Relaxed structures: Pbcn V2C(010) on P63/mmc V2AlC(0001)

2 cells of V2C(010) on 6 of V2AlC(0001), with [001] along [1-100]; the film is strained by −0.2% and −4.1% in the plane and +1.7% along its normal. The learned potential PET-MAD placed the film on the substrate, for up to three pairs of terminations. DFT then relaxed up to 6 Å on each side of the interface, with the rest of the substrate held and the rest of the film rigid, and the same atoms of each slab alone.

The interface (12 Al, 32 C and 64 V atoms), relaxed in r2SCAN+rVV10:
108
Lattice="0 4.9878 0 -8.6392 0 0 0 0 40.32" pbc="T T F"
Al -8.638 1.667 7.213
Al -5.758 1.667 7.213
Al -2.878 1.667 7.213
Al -7.198 4.161 7.213
Al -4.318 4.161 7.213
Al -1.438 4.161 7.213
V -7.199 0.833 9.417
V -4.319 0.833 9.417
V -1.439 0.833 9.417
V -5.759 3.327 9.417
V -2.879 3.327 9.417
V 0.001 3.327 9.417
C -5.759 0.004 10.541
C -2.88 0.004 10.541
C 0 0.004 10.541
C -7.199 2.497 10.541
C -4.319 2.497 10.541
C -1.44 2.497 10.541
V -5.759 1.665 11.673
V -2.879 1.665 11.673
V 0 1.665 11.673
V -7.199 4.159 11.673
V -4.319 4.159 11.673
V -1.44 4.159 11.673
Al -7.199 0.831 13.821
Al -4.32 0.831 13.821
Al -1.44 0.831 13.821
Al -5.76 3.325 13.821
Al -2.88 3.325 13.821
Al 0 3.325 13.821
V -5.739 1.672 15.918
V -7.217 4.14 15.917
V -0.044 1.662 15.976
V -4.269 4.164 15.951
V -2.85 1.669 16.062
V -1.48 4.134 16.056
C -5.749 0.013 16.984
C -7.188 2.459 17.012
C -0.021 4.977 17.034
C -4.331 2.513 17.071
C -2.878 0.002 17.2
C -1.439 2.496 17.228
V -7.199 0.778 18.098
V -5.765 3.382 18.105
V -4.391 0.818 18.211
V -8.553 3.333 18.22
V -1.352 0.814 18.412
V -3.034 3.344 18.412
C -4.388 4.326 19.756
C -0.032 4.823 19.819
V -1.267 3.198 20.224
V -3.145 1.01 20.262
V -7.647 1.507 20.253
V -5.447 2.659 20.277
V -5.461 0.256 21.312
V -7.599 3.907 21.328
V -1.142 0.551 21.482
V -3.288 3.648 21.475
C -4.315 1.917 21.61
C -0.113 2.265 21.594
C -6.528 4.59 22.932
V -7.646 1.255 23.015
V -5.409 2.936 23.019
C -2.214 4.587 22.968
V -3.33 1.203 23.106
V -1.091 2.988 23.1
V -5.41 0.455 24.374
V -1.079 0.467 24.393
C -6.531 2.096 24.435
V -7.655 3.733 24.368
V -3.342 3.723 24.393
C -2.209 2.096 24.478
V -7.581 1.232 25.946
V -3.261 1.232 25.946
C -4.371 4.589 25.902
C -0.051 4.589 25.902
V -5.481 2.957 25.95
V -1.161 2.957 25.95
V -5.477 0.461 27.321
V -1.157 0.461 27.321
V -7.579 3.726 27.319
V -3.259 3.726 27.319
C -4.37 2.095 27.366
C -0.05 2.095 27.366
C -6.529 4.587 28.813
C -2.21 4.587 28.813
V -7.652 1.22 28.86
V -3.333 1.22 28.86
V -5.407 2.967 28.86
V -1.087 2.967 28.86
V -5.396 0.48 30.213
V -1.077 0.48 30.213
V -7.665 3.706 30.213
V -3.346 3.706 30.213
C -6.53 2.093 30.251
C -2.21 2.093 30.251
C -4.371 4.585 31.722
C -0.051 4.585 31.722
V -7.509 1.192 31.788
V -3.189 1.192 31.788
V -5.551 2.992 31.788
V -1.231 2.992 31.788
V -5.466 0.522 33.054
V -1.146 0.522 33.054
V -7.6 3.663 33.058
V -3.28 3.663 33.058
C -4.369 2.091 33.163
C -0.049 2.091 33.163

The strained slab of Pbcn V2C(010) alone (20 C and 40 V atoms), relaxed in r2SCAN+rVV10:
60
Lattice="0 4.9878 0 -8.6392 0 0 0 0 26.88" pbc="T T F"
C -4.369 4.568 6.95
C -0.05 4.568 6.95
V -7.61 1.156 6.985
V -3.291 1.155 6.985
V -5.447 2.992 6.985
V -1.129 2.993 6.986
V -5.545 0.487 8.266
V -1.225 0.487 8.266
C -4.369 2.074 8.317
C -0.05 2.074 8.317
V -7.513 3.661 8.266
V -3.194 3.661 8.266
V -7.654 1.212 9.841
V -3.335 1.212 9.841
V -5.404 2.936 9.841
V -1.084 2.936 9.841
C -6.529 4.568 9.804
C -2.209 4.568 9.805
V -5.408 0.442 11.196
V -1.089 0.442 11.196
V -7.651 3.707 11.195
V -3.331 3.707 11.195
C -6.529 2.074 11.25
C -2.209 2.075 11.25
C -4.37 4.568 12.708
C -0.05 4.568 12.708
V -7.58 1.212 12.752
V -3.26 1.212 12.752
V -5.48 2.937 12.756
V -1.16 2.937 12.756
V -5.476 0.44 14.127
V -1.156 0.44 14.127
V -7.577 3.705 14.125
V -3.258 3.705 14.125
C -4.369 2.074 14.172
C -0.049 2.074 14.172
C -6.528 4.566 15.62
C -2.209 4.566 15.62
V -7.651 1.199 15.666
V -3.332 1.199 15.666
V -5.406 2.946 15.666
V -1.086 2.946 15.666
V -5.395 0.459 17.019
V -1.075 0.459 17.019
V -7.664 3.685 17.019
V -3.345 3.685 17.019
C -6.529 2.072 17.057
C -2.209 2.072 17.057
C -4.37 4.565 18.528
C -0.05 4.565 18.528
V -7.508 1.171 18.594
V -3.188 1.171 18.594
V -5.55 2.971 18.594
V -1.23 2.971 18.594
V -5.465 0.501 19.86
V -1.145 0.501 19.86
V -7.598 3.642 19.864
V -3.279 3.642 19.864
C -4.368 2.071 19.969
C -0.048 2.071 19.969

The interface (12 Al, 32 C and 64 V atoms), relaxed in r2SCAN+rVV10:
108
Lattice="0 4.9878 0 -8.6392 0 0 0 0 40.32" pbc="T T F"
Al -8.638 1.667 7.146
Al -5.758 1.667 7.146
Al -2.878 1.667 7.146
Al -7.198 4.161 7.146
Al -4.318 4.161 7.146
Al -1.438 4.161 7.146
V -7.199 0.833 9.35
V -4.319 0.833 9.35
V -1.439 0.833 9.35
V -5.759 3.327 9.35
V -2.879 3.327 9.35
V 0.001 3.327 9.35
C -5.759 0.004 10.473
C -2.88 0.004 10.473
C 0 0.004 10.473
C -7.199 2.497 10.473
C -4.319 2.497 10.473
C -1.44 2.497 10.473
V -5.759 1.665 11.606
V -2.879 1.665 11.606
V 0 1.665 11.606
V -7.199 4.159 11.606
V -4.319 4.159 11.606
V -1.44 4.159 11.606
Al -7.199 0.831 13.754
Al -4.32 0.831 13.754
Al -1.44 0.831 13.754
Al -5.76 3.325 13.754
Al -2.88 3.325 13.754
Al 0 3.325 13.754
V -2.901 1.692 15.845
V -8.583 1.669 15.92
V -4.369 4.145 15.88
V -1.399 4.159 15.852
V -5.789 1.654 15.994
V -7.174 4.125 15.996
C -2.866 0.002 16.883
C -1.445 2.525 16.93
C -0.007 0.006 17.023
C -4.304 2.49 17.016
C -5.753 4.947 17.124
C -7.198 2.47 17.189
V -1.508 0.909 17.999
V -4.219 0.744 18.118
V -2.874 3.403 18.073
V -0.076 3.348 18.211
V -7.254 0.755 18.292
V -5.58 3.259 18.358
C -4.139 4.142 19.689
C -8.184 4.314 19.934
V -0.62 0.949 20.136
V -5.199 0.849 20.235
V -3.223 2.338 20.16
V -7.282 2.629 20.256
V -2.986 4.97 21.383
C -1.879 1.691 21.48
V -5.074 3.364 21.52
V -0.78 3.365 21.489
V -7.36 0.106 21.597
C -6.236 1.745 21.648
V -5.069 0.833 22.933
V -0.789 0.834 22.911
V -3 2.55 22.894
C -1.903 4.186 22.917
V -7.359 2.631 22.971
C -6.195 4.217 22.976
V -2.918 0.072 24.446
C -8.392 1.703 24.423
C -4.038 1.71 24.418
V -7.239 0.089 24.488
V -5.184 3.333 24.473
V -0.878 3.335 24.46
V -5.166 0.844 25.826
V -0.846 0.844 25.826
V -7.268 2.571 25.825
V -2.948 2.571 25.825
C -8.375 4.2 25.871
C -4.055 4.2 25.871
C -6.217 1.707 27.325
C -1.897 1.707 27.325
V -7.326 0.075 27.373
V -3.007 0.075 27.373
V -5.107 3.338 27.369
V -0.787 3.338 27.369
V -5.095 0.835 28.727
V -0.775 0.835 28.727
V -7.337 2.576 28.727
V -3.017 2.576 28.727
C -6.216 4.199 28.783
C -1.896 4.199 28.783
C -8.376 1.704 30.219
C -4.057 1.704 30.219
V -7.263 0.089 30.269
V -2.944 0.089 30.269
V -5.169 3.322 30.268
V -0.849 3.322 30.268
V -5.173 0.839 31.667
V -0.854 0.839 31.667
V -7.259 2.57 31.662
V -2.939 2.57 31.662
C -8.376 4.198 31.707
C -4.056 4.198 31.707
V -7.142 0.064 33.019
V -2.823 0.064 33.019
V -5.29 3.346 33.018
V -0.971 3.346 33.018
C -6.217 1.705 33.208
C -1.897 1.705 33.208

The strained slab of Pbcn V2C(010) alone (20 C and 40 V atoms), relaxed in r2SCAN+rVV10:
60
Lattice="0 4.9878 0 -8.6392 0 0 0 0 26.88" pbc="T T F"
C -8.352 4.172 6.857
C -4.032 4.172 6.857
V -4.977 0.8 7.008
V -0.657 0.8 7.008
V -7.414 2.552 7.01
V -3.095 2.552 7.01
C -6.193 1.678 8.311
C -1.874 1.678 8.311
V -7.317 0.052 8.395
V -2.998 0.052 8.395
V -5.068 3.302 8.394
V -0.748 3.302 8.394
V -5.074 0.819 9.752
V -0.754 0.819 9.752
V -7.31 2.537 9.754
V -2.99 2.537 9.754
C -6.192 4.172 9.81
C -1.873 4.172 9.81
V -7.221 0.051 11.314
V -2.901 0.051 11.314
C -8.352 1.678 11.26
C -4.032 1.678 11.26
V -5.163 3.306 11.313
V -0.843 3.306 11.313
V -5.141 0.815 12.668
V -0.822 0.815 12.668
V -7.244 2.542 12.668
V -2.924 2.542 12.668
C -8.351 4.172 12.713
C -4.031 4.172 12.713
V -7.302 0.046 14.215
V -2.982 0.046 14.215
C -6.192 1.678 14.167
C -1.873 1.678 14.167
V -5.083 3.309 14.211
V -0.763 3.309 14.211
V -5.07 0.806 15.57
V -0.751 0.806 15.57
V -7.312 2.548 15.569
V -2.993 2.548 15.569
C -6.191 4.17 15.626
C -1.872 4.17 15.626
V -7.239 0.06 17.111
V -2.92 0.06 17.111
C -8.352 1.675 17.062
C -4.032 1.675 17.062
V -5.145 3.293 17.111
V -0.825 3.293 17.111
V -5.149 0.81 18.51
V -0.829 0.81 18.51
V -7.234 2.542 18.505
V -2.915 2.542 18.505
C -8.351 4.169 18.55
C -4.032 4.169 18.55
V -7.118 0.035 19.861
V -2.799 0.035 19.861
V -5.266 3.317 19.86
V -0.947 3.317 19.86
C -6.192 1.676 20.051
C -1.873 1.676 20.051
